Relaxed surfaces of SiOCH2 (P4/m)

Miller indices refer to the conventional cell with roughly a = 8.0 Å, c = 3.1 Å. A slab's termination, or an adsorbate's site, needn't be the most stable one. Unless it was free, the lattice is the bulk crystal's, which may come from another functional.

A (100) slab (8 C, 16 H, 8 O and 8 Si atoms), relaxed in r2SCAN+rVV10:
40
Lattice="3.1182 0 0 0 8.0125 0 0 0 29.4868" pbc="T T F"
H 1.559 7.053 6.868
H 1.559 5.448 7.592
C 1.559 6.518 7.825
H 1.559 2.945 8.022
Si 0 6.944 8.743
O 0 0.531 9.016
C 1.559 2.88 9.118
H 1.559 3.909 9.497
Si 0 2.026 9.654
O 0 6.135 10.156
O 0 1.934 11.281
Si 0 6.04 11.785
H 1.559 4.163 11.883
C 1.559 5.176 12.302
O 0 7.533 12.437
Si 0 1.127 12.697
H 1.559 5.072 13.392
C 1.559 1.576 13.601
H 1.559 2.661 13.76
H 1.559 1.111 14.593
H 1.559 6.901 14.893
H 1.559 5.351 15.727
C 1.559 6.436 15.885
H 1.559 2.94 16.094
Si 0 6.886 16.79
O 0 0.479 17.05
C 1.559 2.836 17.185
H 1.559 3.849 17.603
Si 0 1.972 17.702
O 0 6.079 18.206
O 0 1.877 19.33
Si 0 5.987 19.833
H 1.559 4.104 19.99
C 1.559 5.132 20.369
O 0 7.481 20.47
Si 0 1.068 20.744
H 1.559 5.068 21.464
C 1.559 1.494 21.662
H 1.559 2.564 21.895
H 1.559 0.959 22.619

A (410) slab (24 C, 48 H, 24 O and 24 Si atoms), relaxed in r2SCAN+rVV10:
120
Lattice="3.1182 0 0 0 33.0364 0 0 0 30.4086" pbc="T T F"
H 1.559 32.999 6.836
H 1.559 4.187 6.991
C 1.559 32.751 7.904
H 1.559 31.659 7.978
C 1.559 4.32 8.079
H 1.559 5.4 8.267
O 0 1.995 8.458
Si 0 0.383 8.663
Si 0 3.588 8.777
H 1.559 25.293 8.799
H 1.559 29.368 8.967
H 1.559 23.914 9.893
C 1.559 25.009 9.858
C 1.559 29.57 10.046
O 0 0.016 10.249
H 1.559 30.659 10.165
O 0 3.835 10.383
O 0 27.266 10.509
Si 0 25.648 10.643
H 1.559 17.597 10.745
Si 0 28.869 10.772
H 1.559 21.57 10.917
H 1.559 16.182 11.792
C 1.559 17.277 11.793
Si 0 0.267 11.86
Si 0 3.477 11.969
C 1.559 21.796 11.991
H 1.559 22.888 12.087
O 0 1.864 12.185
O 0 25.215 12.212
O 0 29.17 12.373
H 1.559 31.491 12.384
H 1.559 5.256 12.537
O 0 19.507 12.547
Si 0 17.885 12.603
C 1.559 32.574 12.555
C 1.559 4.171 12.703
H 1.559 9.813 12.67
Si 0 21.12 12.739
H 1.559 13.799 12.844
H 1.559 32.725 13.641
H 1.559 8.404 13.727
C 1.559 9.5 13.72
H 1.559 4.017 13.788
Si 0 25.514 13.816
C 1.559 14.022 13.917
Si 0 28.74 13.946
H 1.559 15.114 14.017
O 0 27.12 14.09
O 0 17.379 14.153
O 0 21.486 14.329
H 1.559 23.717 14.373
Si 0 10.11 14.528
O 0 11.732 14.473
C 1.559 24.802 14.527
H 1.559 1.894 14.623
H 1.559 30.491 14.591
Si 0 13.346 14.665
C 1.559 29.401 14.709
H 1.559 6.125 14.798
H 1.559 24.968 15.61
C 1.559 1.692 15.7
Si 0 17.747 15.744
H 1.559 0.602 15.818
H 1.559 29.199 15.786
C 1.559 6.291 15.881
O 0 19.361 15.936
Si 0 20.983 15.881
H 1.559 7.376 16.036
O 0 9.607 16.079
O 0 3.973 16.319
O 0 13.714 16.256
H 1.559 15.979 16.391
Si 0 2.353 16.463
C 1.559 17.071 16.491
Si 0 5.579 16.592
H 1.559 27.076 16.62
C 1.559 21.593 16.688
H 1.559 22.689 16.682
H 1.559 31.404 16.768
H 1.559 17.294 17.565
Si 0 9.973 17.669
H 1.559 21.28 17.739
C 1.559 26.922 17.705
Si 0 13.208 17.806
O 0 11.586 17.862
H 1.559 25.837 17.872
C 1.559 31.555 17.854
O 0 1.923 18.036
H 1.559 32.638 18.025
O 0 5.878 18.196
O 0 29.229 18.224
H 1.559 8.205 18.321
C 1.559 9.297 18.418
Si 0 27.616 18.439
Si 0 30.826 18.548
C 1.559 13.816 18.615
H 1.559 14.911 18.617
H 1.559 9.523 19.491
Si 0 2.224 19.636
H 1.559 13.496 19.664
Si 0 5.445 19.766
O 0 3.827 19.9
O 0 27.258 20.025
H 1.559 0.434 20.243
O 0 31.077 20.159
C 1.559 1.523 20.363
H 1.559 7.179 20.515
C 1.559 6.084 20.551
H 1.559 1.725 21.441
H 1.559 5.8 21.61
Si 0 27.505 21.631
Si 0 30.71 21.745
O 0 29.098 21.951
H 1.559 25.693 22.142
C 1.559 26.773 22.33
H 1.559 32.47 22.43
C 1.559 31.378 22.504
H 1.559 26.906 23.417
H 1.559 31.13 23.572

A (310) slab (20 C, 40 H, 20 O and 20 Si atoms), relaxed in r2SCAN+rVV10:
100
Lattice="3.1182 0 0 0 25.3377 0 0 0 30.8046" pbc="T T F"
H 1.559 22.269 6.821
H 1.559 18.038 6.986
C 1.559 22.481 7.896
H 1.559 23.572 8.005
C 1.559 17.873 8.07
H 1.559 16.79 8.228
O 0 20.19 8.443
Si 0 21.802 8.646
Si 0 18.599 8.775
H 1.559 14.574 9.386
H 1.559 10.502 9.524
O 0 22.164 10.229
C 1.559 14.858 10.446
O 0 18.357 10.385
H 1.559 15.953 10.482
C 1.559 10.297 10.601
H 1.559 9.208 10.717
O 0 12.596 11.086
Si 0 14.214 11.224
Si 0 10.992 11.337
Si 0 21.932 11.838
H 1.559 6.933 11.916
Si 0 18.725 11.973
H 1.559 2.94 12.066
O 0 20.341 12.18
H 1.559 23.751 12.266
C 1.559 22.682 12.516
H 1.559 16.956 12.628
C 1.559 18.048 12.719
O 0 14.638 12.797
O 0 10.675 12.934
C 1.559 7.241 12.968
H 1.559 8.337 12.981
C 1.559 2.714 13.139
H 1.559 1.623 13.235
H 1.559 22.612 13.61
O 0 5.001 13.699
Si 0 6.625 13.767
H 1.559 18.278 13.791
Si 0 3.39 13.893
Si 0 14.325 14.397
Si 0 11.097 14.51
H 1.559 24.786 14.464
H 1.559 20.554 14.606
O 0 12.719 14.659
H 1.559 16.118 14.91
C 1.559 15.04 15.11
H 1.559 9.347 15.199
O 0 7.115 15.323
C 1.559 10.441 15.273
O 0 3.02 15.481
C 1.559 25.032 15.531
H 1.559 0.788 15.606
C 1.559 20.433 15.695
H 1.559 19.355 15.895
O 0 22.754 16.146
H 1.559 14.919 16.199
H 1.559 10.687 16.341
Si 0 24.376 16.294
Si 0 21.148 16.408
Si 0 6.745 16.912
Si 0 3.511 17.038
H 1.559 17.195 17.014
O 0 5.134 17.105
H 1.559 12.861 17.195
H 1.559 8.512 17.569
C 1.559 7.421 17.666
H 1.559 1.798 17.824
C 1.559 2.894 17.836
O 0 24.798 17.871
O 0 20.835 18.008
C 1.559 17.425 18.085
H 1.559 18.517 18.176
C 1.559 12.79 18.289
H 1.559 11.722 18.539
O 0 15.132 18.624
H 1.559 7.195 18.738
Si 0 16.748 18.832
H 1.559 3.202 18.889
Si 0 13.541 18.966
Si 0 24.481 19.468
Si 0 21.259 19.58
O 0 22.877 19.719
H 1.559 0.927 20.087
C 1.559 25.176 20.204
H 1.559 19.52 20.322
O 0 17.116 20.42
C 1.559 20.615 20.359
O 0 13.308 20.575
H 1.559 24.97 21.28
H 1.559 20.899 21.418
Si 0 16.874 22.03
Si 0 13.671 22.159
O 0 15.283 22.362
H 1.559 18.683 22.577
C 1.559 17.6 22.735
H 1.559 11.901 22.799
C 1.559 12.992 22.909
H 1.559 17.435 23.818
H 1.559 13.204 23.984

A (210) slab (12 C, 24 H, 12 O and 12 Si atoms), relaxed in r2SCAN+rVV10:
60
Lattice="3.1182 0 0 0 17.9165 0 0 0 28.3333" pbc="T T F"
H 1.559 15.841 6.844
H 1.559 11.671 7.582
H 1.559 17.292 7.84
C 1.559 16.197 7.88
C 1.559 11.655 8.677
O 0 14.001 8.733
Si 0 15.626 8.715
H 1.559 10.603 8.98
Si 0 12.47 9.277
O 0 16.202 10.234
H 1.559 8.528 10.45
O 0 12.448 10.905
H 1.559 4.578 11.169
H 1.559 10.065 11.312
C 1.559 8.977 11.45
Si 0 16.19 11.86
H 1.559 0.133 12.039
C 1.559 4.511 12.263
Si 0 8.474 12.326
Si 0 13.03 12.428
O 0 14.659 12.412
C 1.559 17.024 12.43
H 1.559 3.446 12.517
O 0 6.856 12.478
Si 0 5.29 12.908
H 1.559 11.368 13.321
C 1.559 12.462 13.26
H 1.559 17.101 13.524
O 0 9.172 13.8
H 1.559 1.496 14.043
H 1.559 12.837 14.29
O 0 5.161 14.534
H 1.559 15.149 14.81
H 1.559 2.965 15.012
C 1.559 1.871 15.073
Si 0 9.043 15.425
H 1.559 10.887 15.816
Si 0 1.303 15.905
O 0 7.477 15.855
C 1.559 15.225 15.903
O 0 17.59 15.922
Si 0 5.859 16.008
C 1.559 9.822 16.07
H 1.559 14.2 16.295
Si 0 16.059 16.473
C 1.559 5.356 16.883
H 1.559 4.269 17.021
H 1.559 9.756 17.165
O 0 1.886 17.428
H 1.559 5.806 17.884
O 0 16.048 18.099
Si 0 1.864 19.056
H 1.559 3.73 19.353
O 0 0.332 19.6
Si 0 16.624 19.618
C 1.559 2.678 19.656
H 1.559 14.958 20.493
C 1.559 16.053 20.453
H 1.559 2.663 20.752
H 1.559 16.409 21.49

A (120) slab (12 C, 24 H, 12 O and 12 Si atoms), relaxed in r2SCAN+rVV10:
60
Lattice="3.1182 0 0 0 17.9165 0 0 0 28.8378" pbc="T T F"
H 1.559 15.044 6.887
H 1.559 13.285 6.952
C 1.559 14.188 7.572
Si 0 14.227 8.583
O 0 15.591 9.464
O 0 12.929 9.561
H 1.559 0.244 9.76
H 1.559 10.383 10.071
H 1.559 2.692 10.451
H 1.559 4.45 10.553
C 1.559 17.588 10.696
Si 0 16.581 10.754
Si 0 12.05 10.928
C 1.559 11.038 10.95
C 1.559 3.532 11.153
H 1.559 0.401 11.513
H 1.559 10.389 11.832
O 0 15.708 12.13
Si 0 3.479 12.163
O 0 13.03 12.228
O 0 2.098 13.029
Si 0 14.403 13.105
O 0 4.761 13.16
H 1.559 7.385 13.304
H 1.559 17.484 13.783
H 1.559 11.475 14.018
H 1.559 9.719 14.129
C 1.559 14.444 14.112
C 1.559 6.845 14.259
Si 0 5.842 14.373
Si 0 1.325 14.465
C 1.559 0.322 14.579
C 1.559 10.639 14.725
H 1.559 15.364 14.709
H 1.559 13.608 14.82
H 1.559 7.599 15.054
H 1.559 17.698 15.534
O 0 2.405 15.678
Si 0 10.68 15.733
O 0 5.069 15.809
O 0 12.053 16.61
Si 0 3.687 16.675
O 0 9.375 16.708
H 1.559 14.694 17.005
H 1.559 6.765 17.325
C 1.559 3.634 17.684
Si 0 13.033 17.91
C 1.559 14.045 17.887
C 1.559 7.495 18.142
Si 0 8.502 18.084
H 1.559 2.717 18.284
H 1.559 4.475 18.387
H 1.559 14.7 18.767
H 1.559 6.923 19.078
O 0 12.154 19.277
O 0 9.492 19.374
Si 0 10.856 20.255
C 1.559 10.895 21.266
H 1.559 11.798 21.886
H 1.559 10.039 21.951

A (110) slab (8 C, 16 H, 8 O and 8 Si atoms), relaxed in r2SCAN+rVV10:
40
Lattice="3.1182 0 0 0 11.3314 0 0 0 27.3946" pbc="T T F"
H 1.559 0.228 6.841
H 1.559 1.919 7.331
C 1.559 0.892 7.713
Si 0 0.611 8.685
H 1.559 7.821 8.889
O 0 10.404 9.209
O 0 1.633 9.948
C 1.559 8.17 9.928
Si 0 9.137 10.226
H 1.559 7.278 10.564
H 1.559 3.977 11.052
Si 0 2.158 11.486
C 1.559 3.133 11.754
O 0 9.654 11.77
O 0 0.895 12.513
H 1.559 5.902 12.539
H 1.559 3.558 12.764
H 1.559 7.605 12.98
Si 0 10.682 13.033
C 1.559 6.59 13.391
C 1.559 10.407 14.003
Si 0 6.315 14.361
H 1.559 9.392 14.415
H 1.559 2.108 14.631
O 0 4.771 14.882
H 1.559 11.095 14.856
C 1.559 2.533 15.641
O 0 7.343 15.625
Si 0 3.507 15.908
H 1.559 1.689 16.343
H 1.559 9.719 16.831
Si 0 7.86 17.169
O 0 4.033 17.446
C 1.559 8.827 17.466
O 0 6.593 18.186
H 1.559 9.176 18.506
Si 0 5.054 18.71
C 1.559 4.774 19.682
H 1.559 3.746 20.064
H 1.559 5.437 20.554
